Relaxed structures: Al(001) on CaF2(111) (fluorite structure)

The metal film is strained to fit the substrate, and the learned potential PET-MAD placed it. DFT then relaxed the substrate's upper half and the film's two nearest planes, with the rest of the film rigid.

The substrate's slab alone (21 Ca and 42 F atoms), relaxed in r2SCAN+rVV10:
63
Lattice="5.7447 3.3167 0 -9.5745 9.9501 0 0 0 27.8566" pbc="T T F"
F 0.004 2.212 5.5
F -1.91 5.528 5.5
F 1.919 5.528 5.5
F -7.655 8.845 5.5
F -3.825 8.845 5.5
F 0.004 8.845 5.5
F -5.74 12.162 5.5
Ca -3.829 4.42 6.313
Ca 0.001 4.42 6.313
Ca 3.831 4.42 6.313
Ca -5.743 7.737 6.313
Ca -1.914 7.737 6.313
Ca -7.658 11.054 6.313
Ca -3.829 11.054 6.313
F -1.913 3.316 7.116
F 1.917 3.316 7.116
F -3.827 6.633 7.116
F 0.002 6.633 7.116
F -9.572 9.95 7.116
F -5.742 9.95 7.116
F -1.913 9.95 7.116
F 1.916 1.105 8.659
F -3.829 4.422 8.659
F 0.001 4.422 8.659
F 3.83 4.422 8.659
F -5.744 7.739 8.659
F -1.914 7.739 8.659
F -3.829 11.056 8.659
Ca 0 0 9.454
Ca -1.915 3.317 9.454
Ca 1.915 3.317 9.454
Ca -3.83 6.633 9.454
Ca 0 6.633 9.454
Ca -5.745 9.95 9.454
Ca -1.915 9.95 9.454
F 0 2.211 10.252
F 3.83 2.211 10.252
F -1.915 5.528 10.252
F 1.915 5.528 10.252
F -7.66 8.845 10.252
F -3.83 8.845 10.252
F 0 8.845 10.252
F -1.917 3.314 11.797
F 1.913 3.314 11.797
F -3.832 6.631 11.797
F -0.002 6.631 11.797
F -5.746 9.947 11.797
F -1.917 9.947 11.797
F -3.832 13.264 11.797
Ca -0.005 2.21 12.597
Ca 3.825 2.21 12.597
Ca -1.919 5.526 12.597
Ca 1.91 5.526 12.597
Ca -7.664 8.843 12.597
Ca -3.834 8.843 12.597
Ca -0.005 8.843 12.597
F 1.911 1.103 13.413
F -3.833 4.42 13.413
F -0.004 4.42 13.413
F 3.826 4.42 13.413
F -5.748 7.736 13.413
F -1.919 7.736 13.413
F -3.833 11.053 13.413

The strained film alone (44 Al atoms), relaxed in r2SCAN+rVV10:
44
Lattice="5.7447 3.3167 0 -9.5745 9.9501 0 0 0 27.8566" pbc="T T F"
Al 0.558 2.368 15.61
Al 4.562 3.273 15.61
Al -1.705 3.876 15.61
Al 2.299 4.78 15.61
Al -3.968 5.383 15.61
Al 0.036 6.288 15.61
Al -6.231 6.891 15.61
Al -2.227 7.795 15.61
Al -4.49 9.303 15.61
Al -6.753 10.811 15.61
Al -2.749 11.715 15.61
Al -1.442 1.916 17.647
Al 2.562 2.821 17.647
Al 0.299 4.328 17.647
Al -1.964 5.836 17.647
Al 2.04 6.74 17.647
Al -4.227 7.343 17.647
Al -0.223 8.248 17.647
Al -6.49 8.851 17.647
Al -2.486 9.756 17.647
Al -8.753 10.359 17.647
Al -4.75 11.263 17.647
Al 0.558 2.371 19.681
Al 4.562 3.275 19.681
Al -1.705 3.878 19.681
Al 2.299 4.783 19.681
Al -3.968 5.386 19.681
Al 0.035 6.291 19.681
Al -6.231 6.894 19.681
Al -2.228 7.798 19.681
Al -4.491 9.306 19.681
Al -6.754 10.813 19.681
Al -2.75 11.718 19.681
Al -1.444 1.919 21.675
Al 2.56 2.823 21.675
Al 0.297 4.331 21.675
Al -1.966 5.838 21.675
Al 2.037 6.743 21.675
Al -4.229 7.346 21.675
Al -0.226 8.251 21.675
Al -6.492 8.854 21.675
Al -2.489 9.758 21.675
Al -8.756 10.361 21.675
Al -4.752 11.266 21.675
